Relaxed structures from a DFT study of the etch step (*NH)2(*O)SiF + HF(g) → (*NH)(*O)SiF2···*NH2 (HF adding across the Si-N back bond; NH in place of two of the site's O neighbours) on α-cristobalite SiO2(101) with 4.9 single silanols per nm²

They can include metastable forms and reference structures, such as a clean host or a free molecule. Learned potentials proposed many of the starting structures, and made any amorphous part.

A slab (F2H18N2O61Si32), relaxed in r2SCAN+rVV10 with the first 40 atoms held:
115
Lattice="12.8567 0 0 -2.0524 12.6918 0 0 0 22.5" pbc="T T F"
H 7.08 2.814 6
H 3.353 5.987 6
H -0.375 9.16 6
H 8.755 12.333 6
H 1.73 0.184 6.474
H 10.859 3.357 6.474
H 7.132 6.53 6.474
H 3.405 9.703 6.474
O 5.86 1.102 7.332
O 2.133 4.275 7.332
O 11.262 7.448 7.332
O 7.535 10.621 7.332
Si 6.589 2.542 7.355
Si 2.862 5.715 7.355
Si -0.866 8.888 7.355
Si 8.264 12.061 7.355
Si 2.254 0.295 7.843
O 9.267 0.518 7.774
Si 11.383 3.467 7.843
O 5.539 3.691 7.774
Si 7.656 6.64 7.843
O 1.812 6.864 7.774
Si 3.929 9.813 7.843
O 10.941 10.037 7.774
O 0 2.816 7.898
O 9.129 5.989 7.898
O 5.402 9.162 7.898
O 1.675 12.335 7.898
Si 5.232 0.017 8.345
O 2.383 1.84 8.29
Si 1.505 3.19 8.345
O 11.512 5.013 8.29
Si 10.634 6.363 8.345
O 7.785 8.186 8.29
Si 6.907 9.536 8.345
O 4.058 11.358 8.29
O 7.806 2.577 8.414
O 4.078 5.75 8.414
O 0.351 8.923 8.414
O 9.481 12.096 8.414
Si 10.778 11.238 8.846
Si 9.106 1.716 8.855
O 10.408 2.672 8.866
Si 5.377 4.893 8.852
O 6.679 5.848 8.864
Si 1.648 8.063 8.853
O 2.951 9.021 8.864
O -0.771 12.189 8.864
O 1.566 3.918 9.776
O 10.65 7.013 9.821
O 6.938 10.161 9.829
O 5.217 0.603 9.86
O 5.203 4.305 10.35
O 1.447 7.482 10.345
O 10.554 10.667 10.333
O 8.932 1.13 10.361
O 0.357 2.132 11.181
Si 0.958 3.629 11.232
O 9.202 5.394 11.274
Si 10.019 6.792 11.288
O 5.517 8.5 11.298
Si 6.315 9.906 11.289
Si 4.633 0.414 11.354
O 1.919 11.654 11.532
O -0.161 4.724 11.603
O 5.278 11.119 11.612
O 3.596 1.609 11.693
O 9.033 8.013 11.653
Si 9.595 1.376 11.826
Si -1.706 10.839 11.827
O 11.096 0.806 11.947
Si 5.745 4.494 11.866
Si 1.973 7.621 11.871
O -0.255 10.134 11.897
O 7.209 3.827 12.047
O 3.456 6.993 12.008
O 9.67 2.96 12.135
O -1.479 12.396 12.204
Si 12.637 1.104 12.295
O 2.152 3.755 12.311
Si 8.745 4.269 12.346
O 5.86 6.051 12.261
O 2.105 9.167 12.325
O 11.213 6.766 12.377
Si 4.977 7.4 12.365
O 7.482 9.957 12.4
N 5.915 0.577 12.532
Si 1.212 10.512 12.46
H 6.239 1.545 12.576
Si -0.359 5.863 12.748
Si 3.375 2.815 12.771
O 4.747 3.675 12.848
O 0.953 6.807 12.823
Si 8.834 9.145 12.803
O 10.105 10.143 12.839
Si 5.239 12.237 12.771
N 8.658 0.512 12.963
O -0.066 1.784 13.766
H 9.126 0.39 13.854
H 5.234 0.453 13.904
O 8.844 4.823 13.861
O 5.197 7.944 13.879
O 1.071 10.983 13.989
H 0.83 1.787 14.138
F 5.008 11.455 14.138
O 2.904 2.239 14.21
H 9.718 5.034 14.211
O -0.719 5.156 14.166
H 4.776 8.762 14.154
H -0.366 4.274 14.326
O 8.693 8.519 14.282
H 1.676 11.618 14.395
H 7.888 8.035 14.486
H 3.49 1.6 14.647
F 4.74 0.362 14.778

A slab (F2H18N2O61Si32), relaxed in r2SCAN+rVV10 with the first 40 atoms held:
115
Lattice="12.8567 0 0 -2.0524 12.6918 0 0 0 22.5" pbc="T T F"
H 7.08 2.814 6
H 3.353 5.987 6
H -0.375 9.16 6
H 8.755 12.333 6
H 1.73 0.184 6.474
H 10.859 3.357 6.474
H 7.132 6.53 6.474
H 3.405 9.703 6.474
O 5.86 1.102 7.332
O 2.133 4.275 7.332
O 11.262 7.448 7.332
O 7.535 10.621 7.332
Si 6.589 2.542 7.355
Si 2.862 5.715 7.355
Si -0.866 8.888 7.355
Si 8.264 12.061 7.355
Si 2.254 0.295 7.843
O 9.267 0.518 7.774
Si 11.383 3.467 7.843
O 5.539 3.691 7.774
Si 7.656 6.64 7.843
O 1.812 6.864 7.774
Si 3.929 9.813 7.843
O 10.941 10.037 7.774
O 0 2.816 7.898
O 9.129 5.989 7.898
O 5.402 9.162 7.898
O 1.675 12.335 7.898
Si 5.232 0.017 8.345
O 2.383 1.84 8.29
Si 1.505 3.19 8.345
O 11.512 5.013 8.29
Si 10.634 6.363 8.345
O 7.785 8.186 8.29
Si 6.907 9.536 8.345
O 4.058 11.358 8.29
O 7.806 2.577 8.414
O 4.078 5.75 8.414
O 0.351 8.923 8.414
O 9.481 12.096 8.414
Si 10.779 11.239 8.845
Si 9.105 1.715 8.857
O 10.408 2.671 8.865
Si 5.377 4.893 8.852
O 6.679 5.848 8.864
Si 1.648 8.064 8.851
O 2.952 9.02 8.866
O -0.771 12.19 8.864
O 5.228 0.626 9.847
O 1.563 3.906 9.783
O 10.649 7.009 9.823
O 6.933 10.158 9.831
O 1.439 7.489 10.346
O 10.564 10.661 10.332
O 8.93 1.126 10.361
O 5.195 4.31 10.351
O 0.31 2.129 11.177
Si 0.945 3.613 11.233
Si 4.618 0.399 11.329
O 9.206 5.377 11.271
Si 10.014 6.779 11.288
O 5.521 8.47 11.28
Si 6.302 9.887 11.285
O 1.87 11.634 11.372
O -0.16 4.726 11.599
O 5.245 11.077 11.618
O 3.569 1.587 11.665
O 9.025 7.998 11.653
Si 9.561 1.358 11.842
Si -1.723 10.843 11.834
Si 5.726 4.478 11.873
Si 1.964 7.621 11.87
O 11.064 0.793 11.99
O 3.444 6.995 12.01
O -0.272 10.141 11.956
O 7.196 3.83 12.051
O 9.643 2.942 12.159
O -1.503 12.398 12.211
Si 12.609 1.106 12.305
O 2.13 3.715 12.323
O 5.828 6.031 12.294
O 2.089 9.169 12.333
Si 8.731 4.262 12.351
O 11.206 6.76 12.379
Si 4.969 7.394 12.367
O 7.464 9.936 12.403
Si 1.235 10.541 12.385
N 5.863 0.514 12.529
H 6.15 1.487 12.649
Si -0.364 5.858 12.747
Si 3.361 2.772 12.767
O 4.729 3.64 12.838
O 0.94 6.814 12.827
Si 8.82 9.131 12.801
O 10.083 10.14 12.836
Si 5.188 12.205 12.773
N 8.613 0.482 12.959
H 9.092 0.334 13.84
O -0.061 1.788 13.771
O 1.336 11.244 13.841
O 8.835 4.837 13.859
O 5.181 7.97 13.87
H 0.843 1.786 14.126
H 4.875 8.855 14.086
F 4.998 11.407 14.142
H 5.217 0.464 14.179
O 2.902 2.181 14.201
H 9.714 5.032 14.207
O -0.714 5.146 14.165
H -0.378 4.255 14.309
O 8.696 8.509 14.284
H 7.921 7.976 14.482
H 1.15 10.75 14.641
H 3.538 1.624 14.686
F 4.962 0.714 15.069

A slab (F2H18N2O61Si32), relaxed in r2SCAN+rVV10 with the first 40 atoms held:
115
Lattice="12.8567 0 0 -2.0524 12.6918 0 0 0 22.5" pbc="T T F"
H 7.08 2.814 6
H 3.353 5.987 6
H -0.375 9.16 6
H 8.755 12.333 6
H 1.73 0.184 6.474
H 10.859 3.357 6.474
H 7.132 6.53 6.474
H 3.405 9.703 6.474
O 5.86 1.102 7.332
O 2.133 4.275 7.332
O 11.262 7.448 7.332
O 7.535 10.621 7.332
Si 6.589 2.542 7.355
Si 2.862 5.715 7.355
Si -0.866 8.888 7.355
Si 8.264 12.061 7.355
Si 2.254 0.295 7.843
O 9.267 0.518 7.774
Si 11.383 3.467 7.843
O 5.539 3.691 7.774
Si 7.656 6.64 7.843
O 1.812 6.864 7.774
Si 3.929 9.813 7.843
O 10.941 10.037 7.774
O 0 2.816 7.898
O 9.129 5.989 7.898
O 5.402 9.162 7.898
O 1.675 12.335 7.898
Si 5.232 0.017 8.345
O 2.383 1.84 8.29
Si 1.505 3.19 8.345
O 11.512 5.013 8.29
Si 10.634 6.363 8.345
O 7.785 8.186 8.29
Si 6.907 9.536 8.345
O 4.058 11.358 8.29
O 7.806 2.577 8.414
O 4.078 5.75 8.414
O 0.351 8.923 8.414
O 9.481 12.096 8.414
Si 10.779 11.238 8.848
Si 9.103 1.718 8.857
O 10.409 2.67 8.867
Si 5.376 4.891 8.853
O 6.68 5.845 8.864
Si 1.649 8.064 8.853
O 2.954 9.018 8.865
O -0.774 12.192 8.865
O 5.248 0.636 9.832
O 1.557 3.879 9.8
O 10.678 7.022 9.814
O 6.913 10.161 9.833
O 5.18 4.31 10.349
O 1.442 7.494 10.35
O 10.564 10.668 10.343
O 8.92 1.156 10.372
O 0.271 2.131 11.213
O 9.243 5.343 11.199
Si 4.635 0.405 11.308
Si 0.939 3.603 11.255
Si 10.022 6.761 11.258
O 5.555 8.457 11.309
Si 6.289 9.895 11.295
O 1.845 11.652 11.315
O 3.564 1.587 11.616
O -0.146 4.739 11.619
O 9.006 7.963 11.611
O 5.235 11.076 11.647
Si 9.527 1.371 11.86
Si 5.713 4.481 11.87
Si 1.962 7.65 11.876
Si -1.74 10.836 11.854
O 11.02 0.788 12.016
O 7.201 3.881 12.026
O 3.434 7.016 12.035
O -0.272 10.187 11.988
O 9.601 2.941 12.241
Si 12.565 1.107 12.334
Si 8.726 4.299 12.332
O 5.81 6.032 12.293
O 2.093 9.203 12.309
O -1.561 12.392 12.258
O 2.116 3.68 12.364
O 11.189 6.763 12.378
Si 4.958 7.401 12.396
O 7.483 9.972 12.388
Si 1.248 10.576 12.372
N 5.864 0.515 12.484
Si 3.373 2.739 12.739
O 4.717 3.634 12.832
Si -0.364 5.883 12.752
O 0.927 6.852 12.832
Si 8.793 9.089 12.758
O 10.074 10.079 12.834
Si 5.131 12.204 12.8
N 8.599 0.475 13.016
H 5.919 1.387 13.005
H 9.238 0.022 13.665
O -0.12 1.786 13.805
O 8.904 5.01 13.786
O 5.017 8.027 13.885
O 1.328 11.229 13.864
H 7.869 1.645 14.063
H 0.778 1.768 14.166
O 2.961 2.056 14.162
H 9.771 4.912 14.199
O -0.727 5.183 14.176
O 8.466 8.385 14.183
F 4.977 11.445 14.189
H 8.747 7.472 14.306
H 5.877 8.226 14.269
H 3.388 1.227 14.401
H -0.329 4.326 14.363
H 1.963 10.842 14.471
F 7.276 2.214 14.552

A slab (F2H18N2O61Si32), relaxed in r2SCAN+rVV10 with the first 40 atoms held:
115
Lattice="12.8567 0 0 -2.0524 12.6918 0 0 0 22.5" pbc="T T F"
H 7.08 2.814 6
H 3.353 5.987 6
H -0.375 9.16 6
H 8.755 12.333 6
H 1.73 0.184 6.474
H 10.859 3.357 6.474
H 7.132 6.53 6.474
H 3.405 9.703 6.474
O 5.86 1.102 7.332
O 2.133 4.275 7.332
O 11.262 7.448 7.332
O 7.535 10.621 7.332
Si 6.589 2.542 7.355
Si 2.862 5.715 7.355
Si -0.866 8.888 7.355
Si 8.264 12.061 7.355
Si 2.254 0.295 7.843
O 9.267 0.518 7.774
Si 11.383 3.467 7.843
O 5.539 3.691 7.774
Si 7.656 6.64 7.843
O 1.812 6.864 7.774
Si 3.929 9.813 7.843
O 10.941 10.037 7.774
O 0 2.816 7.898
O 9.129 5.989 7.898
O 5.402 9.162 7.898
O 1.675 12.335 7.898
Si 5.232 0.017 8.345
O 2.383 1.84 8.29
Si 1.505 3.19 8.345
O 11.512 5.013 8.29
Si 10.634 6.363 8.345
O 7.785 8.186 8.29
Si 6.907 9.536 8.345
O 4.058 11.358 8.29
O 7.806 2.577 8.414
O 4.078 5.75 8.414
O 0.351 8.923 8.414
O 9.481 12.096 8.414
Si 5.377 4.892 8.849
Si 10.78 11.24 8.849
Si 9.102 1.712 8.856
O 10.403 2.673 8.865
O 6.681 5.846 8.866
Si 1.65 8.065 8.853
O 2.955 9.018 8.865
O -0.773 12.193 8.863
O 5.243 0.644 9.829
O 1.566 3.898 9.79
O 10.641 7.001 9.827
O 6.919 10.164 9.83
O 8.916 1.104 10.348
O 5.188 4.314 10.348
O 10.586 10.677 10.348
O 1.446 7.505 10.356
O 0.23 2.181 11.181
Si 0.922 3.639 11.237
Si 4.596 0.413 11.291
Si 10.013 6.833 11.3
O 5.496 8.519 11.311
Si 6.283 9.938 11.29
O 1.83 11.648 11.289
O 9.185 5.44 11.353
O 3.528 1.609 11.565
O -0.145 4.795 11.587
O 9.037 8.067 11.631
O 5.254 11.15 11.618
Si 9.507 1.355 11.84
Si 5.695 4.487 11.874
Si 1.962 7.669 11.883
Si -1.736 10.894 11.861
O 11.011 0.785 11.971
O -0.283 10.215 12.041
O 9.625 2.953 12.115
O 7.173 3.855 12.071
O 3.435 7.036 12.054
O -1.532 12.458 12.219
Si 12.539 1.144 12.3
Si 8.711 4.258 12.338
O 5.801 6.042 12.29
O 2.098 9.225 12.314
O 2.092 3.699 12.355
O 11.206 6.818 12.387
Si 4.967 7.422 12.386
O 7.447 9.978 12.405
Si 1.243 10.598 12.38
N 5.772 0.512 12.518
Si 3.341 2.74 12.713
Si -0.363 5.911 12.747
O 4.689 3.638 12.823
O 0.934 6.874 12.847
Si 8.804 9.181 12.797
Si 5.115 12.266 12.784
H 5.932 1.457 12.857
O 10.062 10.191 12.853
N 8.523 0.565 12.976
O -0.159 1.841 13.767
H 8.662 0.898 13.927
O 8.836 4.722 13.913
O 5.224 7.975 13.895
O 1.33 11.261 13.867
H 0.73 1.8 14.148
O 2.939 2.034 14.126
O -0.736 5.172 14.147
H 4.951 8.871 14.115
F 4.899 11.435 14.141
H 9.704 5.035 14.207
H 3.317 1.167 14.31
H -0.415 4.272 14.271
O 8.654 8.508 14.257
H 2.185 11.223 14.305
H 7.798 8.126 14.474
H 8.261 3.438 14.806
F 7.938 2.598 15.112

A slab (F2H18N2O61Si32), relaxed in r2SCAN+rVV10 with the first 40 atoms held:
115
Lattice="12.8567 0 0 -2.0524 12.6918 0 0 0 22.5" pbc="T T F"
H 7.08 2.814 6
H 3.353 5.987 6
H -0.375 9.16 6
H 8.755 12.333 6
H 1.73 0.184 6.474
H 10.859 3.357 6.474
H 7.132 6.53 6.474
H 3.405 9.703 6.474
O 5.86 1.102 7.332
O 2.133 4.275 7.332
O 11.262 7.448 7.332
O 7.535 10.621 7.332
Si 6.589 2.542 7.355
Si 2.862 5.715 7.355
Si -0.866 8.888 7.355
Si 8.264 12.061 7.355
Si 2.254 0.295 7.843
O 9.267 0.518 7.774
Si 11.383 3.467 7.843
O 5.539 3.691 7.774
Si 7.656 6.64 7.843
O 1.812 6.864 7.774
Si 3.929 9.813 7.843
O 10.941 10.037 7.774
O 0 2.816 7.898
O 9.129 5.989 7.898
O 5.402 9.162 7.898
O 1.675 12.335 7.898
Si 5.232 0.017 8.345
O 2.383 1.84 8.29
Si 1.505 3.19 8.345
O 11.512 5.013 8.29
Si 10.634 6.363 8.345
O 7.785 8.186 8.29
Si 6.907 9.536 8.345
O 4.058 11.358 8.29
O 7.806 2.577 8.414
O 4.078 5.75 8.414
O 0.351 8.923 8.414
O 9.481 12.096 8.414
Si 9.103 1.719 8.842
Si 1.644 8.062 8.849
Si 10.776 11.237 8.846
O 10.408 2.67 8.869
Si 5.377 4.895 8.854
O 6.682 5.846 8.864
O 2.952 9.014 8.866
O -0.774 12.188 8.865
O 5.268 0.623 9.844
O 1.57 3.879 9.799
O 10.675 7.005 9.822
O 6.952 10.148 9.841
O 8.906 1.134 10.345
O 1.402 7.46 10.325
O 10.527 10.673 10.335
O 5.202 4.333 10.361
O 0.288 2.087 11.158
Si 0.947 3.562 11.242
O 9.231 5.356 11.245
Si 4.674 0.39 11.335
Si 10.055 6.752 11.283
Si 6.407 9.91 11.341
O 5.579 8.515 11.351
O 1.938 11.62 11.374
O 3.59 1.581 11.588
O -0.168 4.662 11.617
O 9.062 7.952 11.67
Si 9.554 1.386 11.793
Si 1.958 7.588 11.838
O -0.225 10.182 11.822
Si -1.693 10.824 11.815
O 5.516 11.176 11.766
O 11.025 0.752 11.93
Si 5.705 4.507 11.891
O 3.458 6.996 11.901
O 7.183 3.86 12.084
O 9.607 2.944 12.178
O -1.533 12.378 12.237
Si 12.571 1.074 12.28
Si 8.721 4.291 12.348
O 5.816 6.055 12.334
O 2.048 9.122 12.311
O 2.111 3.633 12.361
O 11.24 6.718 12.378
Si 4.946 7.421 12.372
O 7.603 9.92 12.43
Si 1.256 10.528 12.366
N 5.869 0.538 12.562
H 6.268 1.47 12.584
Si 3.386 2.711 12.731
O 4.703 3.652 12.835
Si -0.337 5.81 12.754
O 0.987 6.734 12.811
Si 8.922 9.075 12.832
O 10.201 10.059 12.856
N 8.616 0.554 13.041
Si 4.875 11.965 13.036
F 3.734 10.81 13.377
H 7.205 12.575 13.467
O -0.165 1.775 13.747
H 8.421 1.207 13.799
O 8.857 4.866 13.854
O 5.014 7.991 13.889
O 1.103 11.122 13.874
H 4.581 8.838 14.047
H 0.713 1.722 14.153
O 2.991 2.017 14.152
O -0.701 5.117 14.178
H 9.739 5.089 14.179
H -0.393 4.215 14.317
O 8.806 8.444 14.312
H 3.413 1.176 14.353
H 1.917 11.06 14.382
H 8.031 7.915 14.52
F 5.403 11.837 14.561

A slab (F2H18N2O61Si32), relaxed in r2SCAN+rVV10 with the first 40 atoms held:
115
Lattice="12.8567 0 0 -2.0524 12.6918 0 0 0 22.5" pbc="T T F"
H 7.08 2.814 6
H 3.353 5.987 6
H -0.375 9.16 6
H 8.755 12.333 6
H 1.73 0.184 6.474
H 10.859 3.357 6.474
H 7.132 6.53 6.474
H 3.405 9.703 6.474
O 5.86 1.102 7.332
O 2.133 4.275 7.332
O 11.262 7.448 7.332
O 7.535 10.621 7.332
Si 6.589 2.542 7.355
Si 2.862 5.715 7.355
Si -0.866 8.888 7.355
Si 8.264 12.061 7.355
Si 2.254 0.295 7.843
O 9.267 0.518 7.774
Si 11.383 3.467 7.843
O 5.539 3.691 7.774
Si 7.656 6.64 7.843
O 1.812 6.864 7.774
Si 3.929 9.813 7.843
O 10.941 10.037 7.774
O 0 2.816 7.898
O 9.129 5.989 7.898
O 5.402 9.162 7.898
O 1.675 12.335 7.898
Si 5.232 0.017 8.345
O 2.383 1.84 8.29
Si 1.505 3.19 8.345
O 11.512 5.013 8.29
Si 10.634 6.363 8.345
O 7.785 8.186 8.29
Si 6.907 9.536 8.345
O 4.058 11.358 8.29
O 7.806 2.577 8.414
O 4.078 5.75 8.414
O 0.351 8.923 8.414
O 9.481 12.096 8.414
Si 10.782 11.239 8.848
Si 9.104 1.712 8.868
O 10.41 2.663 8.869
Si 5.377 4.893 8.854
O 6.682 5.845 8.864
Si 1.651 8.063 8.857
O 2.949 9.027 8.863
O -0.771 12.195 8.864
O 5.161 0.693 9.8
O 1.592 3.88 9.797
O 10.683 7.01 9.819
O 6.89 10.222 9.803
O 10.609 10.671 10.346
O 8.887 1.145 10.39
O 5.21 4.314 10.36
O 1.488 7.485 10.358
O 0.381 2.08 11.197
Si 4.795 0.403 11.335
H 6.988 1.001 11.255
Si 1.028 3.557 11.265
O 9.36 5.31 11.283
Si 10.114 6.741 11.303
O 5.669 8.448 11.271
Si 6.374 9.909 11.299
O 2.189 11.606 11.514
O -0.062 4.662 11.681
O 9.094 7.912 11.705
Si -1.619 10.828 11.831
O 5.28 11.007 11.78
O 11.086 0.741 11.874
Si 9.572 1.301 11.881
O 3.744 1.464 11.926
Si 5.802 4.491 11.862
Si 2.065 7.605 11.871
O -0.111 10.249 11.863
N 6.393 0.722 12.039
O 7.272 3.827 11.978
O 3.557 6.999 11.981
O 9.682 2.882 12.207
Si 12.602 1.068 12.289
O 2.243 3.617 12.331
O 5.917 6.029 12.305
O 2.184 9.144 12.343
O 7.655 9.973 12.275
O -1.484 12.378 12.273
Si 8.802 4.228 12.351
O 11.342 6.755 12.353
Si 5.078 7.41 12.366
Si 1.37 10.533 12.435
H 6.375 1.531 12.66
Si -0.254 5.844 12.779
O 1.072 6.768 12.836
Si 8.925 9.112 12.787
O 10.264 10.025 12.831
Si 3.492 2.764 12.869
O 4.843 3.649 12.868
N 8.729 0.414 13.079
Si 5.321 12.032 13.073
H 9.404 0.106 13.774
O -0.181 1.77 13.761
O 8.835 4.813 13.857
O 5.274 8.01 13.859
H 5.269 8.963 14.015
O 1.261 11.086 13.951
F 3.955 12.136 13.994
H 0.642 1.645 14.248
H 9.686 5.054 14.239
O -0.63 5.188 14.216
F 5.928 10.963 14.176
O 8.708 8.563 14.287
O 3.055 2.294 14.36
H -0.351 4.279 14.366
H 2.103 11.283 14.375
H 7.862 8.154 14.493
H 3.634 1.716 14.861

A slab (F2H18N2O61Si32), relaxed in r2SCAN+rVV10 with the first 40 atoms held:
115
Lattice="12.8567 0 0 -2.0524 12.6918 0 0 0 22.5" pbc="T T F"
H 7.08 2.814 6
H 3.353 5.987 6
H -0.375 9.16 6
H 8.755 12.333 6
H 1.73 0.184 6.474
H 10.859 3.357 6.474
H 7.132 6.53 6.474
H 3.405 9.703 6.474
O 5.86 1.102 7.332
O 2.133 4.275 7.332
O 11.262 7.448 7.332
O 7.535 10.621 7.332
Si 6.589 2.542 7.355
Si 2.862 5.715 7.355
Si -0.866 8.888 7.355
Si 8.264 12.061 7.355
Si 2.254 0.294 7.843
O 9.266 0.518 7.774
Si 11.383 3.467 7.843
O 5.539 3.691 7.774
Si 7.656 6.64 7.843
O 1.812 6.864 7.774
Si 3.929 9.813 7.843
O 10.942 10.037 7.774
O 0 2.816 7.898
O 9.129 5.989 7.898
O 5.402 9.162 7.898
O 1.675 12.335 7.898
Si 5.232 0.017 8.345
O 2.383 1.84 8.29
Si 1.505 3.19 8.345
O 11.512 5.013 8.29
Si 10.634 6.363 8.345
O 7.785 8.186 8.29
Si 6.907 9.536 8.345
O 4.058 11.358 8.29
O 7.806 2.577 8.414
O 4.078 5.75 8.414
O 0.351 8.923 8.414
O 9.48 12.096 8.414
Si 10.782 11.239 8.849
Si 9.103 1.712 8.868
O 10.41 2.662 8.87
Si 5.377 4.893 8.855
O 6.682 5.845 8.865
Si 1.651 8.064 8.858
O 2.949 9.027 8.863
O -0.771 12.195 8.865
O 5.17 0.696 9.798
O 1.59 3.878 9.8
O 10.682 7.011 9.818
O 6.889 10.22 9.804
O 10.608 10.674 10.348
O 8.881 1.145 10.389
O 5.208 4.314 10.361
O 1.488 7.492 10.362
O 0.381 2.084 11.206
Si 4.798 0.399 11.329
H 6.988 1.005 11.263
Si 1.031 3.559 11.27
O 9.357 5.309 11.279
Si 10.111 6.74 11.301
O 5.671 8.444 11.274
Si 6.373 9.906 11.3
O 2.191 11.602 11.5
O -0.057 4.666 11.69
O 9.09 7.911 11.702
Si -1.623 10.832 11.834
O 5.278 11.003 11.782
O 11.081 0.74 11.862
Si 9.568 1.301 11.879
O 3.739 1.457 11.91
Si 5.796 4.485 11.864
Si 2.062 7.612 11.876
O -0.113 10.258 11.87
N 6.391 0.721 12.043
O 7.27 3.827 11.979
O 3.554 7.006 11.989
O 9.678 2.882 12.206
Si 12.593 1.07 12.291
O 2.247 3.619 12.336
Si 8.8 4.228 12.349
O 5.908 6.022 12.312
O 7.654 9.972 12.277
O -1.491 12.381 12.28
O 11.338 6.757 12.351
Si 5.078 7.409 12.371
O 2.179 9.15 12.355
Si 1.37 10.542 12.434
H 6.367 1.526 12.668
Si -0.257 5.851 12.782
O 1.068 6.776 12.84
Si 8.924 9.11 12.786
O 10.261 10.024 12.831
Si 3.489 2.749 12.864
O 4.839 3.636 12.866
N 8.728 0.412 13.078
Si 5.32 12.03 13.074
H 9.405 0.104 13.77
O -0.21 1.767 13.766
O 8.84 4.818 13.854
O 5.284 8.007 13.864
O 1.271 11.115 13.945
H 5.284 8.96 14.021
F 3.953 12.129 13.994
H 9.696 5.046 14.233
O -0.643 5.205 14.222
F 5.93 10.964 14.178
H 0.603 1.638 14.266
O 3.061 2.244 14.347
O 8.708 8.555 14.285
H -0.335 4.311 14.398
H 2.12 11.258 14.378
H 7.875 8.114 14.478
H 3.536 1.506 14.736
